Relaxed crystal structures

Zn2Al2S5 (P21), relaxed in r2SCAN:
{"group": "P2_1", "cell": {"a": 6.508, "b": 6.148, "c": 9.895, "beta": 109.16}, "sites": [["Zn", "2a", 0.0304, 0, 0.3893], ["Zn", "2a", 0.2388, 0.9863, 0.8077], ["Al", "2a", 0.1614, 0.4996, -0.0001], ["Al", "2a", 0.3712, 0.4972, 0.3968], ["S", "2a", 0.0406, 0.6156, 0.4009], ["S", "2a", 0.1639, 0.1299, 0.0037], ["S", "2a", 0.2433, 0.6119, 0.8091], ["S", "2a", 0.3758, 0.1286, 0.4057], ["S", "2a", 0.4276, 0.6228, 0.1983]]}

PbZn31S32 (P-43m), relaxed in r2SCAN:
{"group": "P-43m", "cell": {"a": 10.85}, "sites": [["Pb", "1a", 0, 0, 0], ["Zn", "1b", 0.5, 0.5, 0.5], ["Zn", "3c", 0, 0.5, 0.5], ["Zn", "3d", 0.5, 0, 0], ["Zn", "12i", 0.256, 0.256, -0.0003], ["Zn", "12i", 0.2506, 0.2506, 0.5002], ["S", "4e", 0.146, 0.146, 0.146], ["S", "4e", 0.6248, 0.6248, 0.6248], ["S", "12i", 0.1253, 0.1253, 0.6249], ["S", "12i", 0.3783, 0.3783, 0.1264]]}

K2ZnS2 (Ibam), relaxed in r2SCAN:
{"group": "Ibam", "cell": {"a": 6.699, "b": 12.659, "c": 6.172}, "sites": [["Zn", "4a", 0, 0, 0.25], ["K", "8j", 0.1682, 0.3543, 0], ["S", "8j", 0.1883, 0.102, 0]]}

Zn3SeS2 (Imm2), relaxed in r2SCAN:
{"group": "Imm2", "cell": {"a": 3.875, "b": 11.63, "c": 5.479}, "sites": [["Se", "2a", 0, 0, 0], ["S", "4d", 0, 0.3321, -0.0022], ["Zn", "2b", 0, 0.5, 0.232], ["Zn", "4d", 0, 0.1725, 0.2565]]}

CuAlS2 (P-4m2), relaxed in r2SCAN:
{"group": "P-4m2", "cell": {"a": 3.71, "c": 5.326}, "sites": [["Cu", "1a", 0, 0, 0], ["Al", "1c", 0.5, 0.5, 0.5], ["S", "2g", 0, 0.5, 0.2529]]}

Al3RhS6 (R3), relaxed in r2SCAN:
{"group": "R3", "cell": {"a": 6.029, "c": 16.246}, "sites": [["Rh", "3a", 0, 0, 0.346], ["Al", "3a", 0, 0, 0.1491], ["Al", "3a", 0, 0, 0.655], ["Al", "3a", 0, 0, 0.8521], ["S", "9b", 0.3016, -0.0045, 0.2509], ["S", "9b", 0.6971, 0.006, 0.7511]]}

Zn2SeS (Pna21), relaxed in r2SCAN:
{"group": "Pna2_1", "cell": {"a": 6.756, "b": 7.805, "c": 6.406}, "sites": [["S", "4a", 0.0802, 0.1257, 0], ["Se", "4a", 0.0856, 0.6242, 0.0002], ["Zn", "4a", 0.0757, 0.1176, 0.3654], ["Zn", "4a", 0.0918, 0.6324, 0.3829]]}
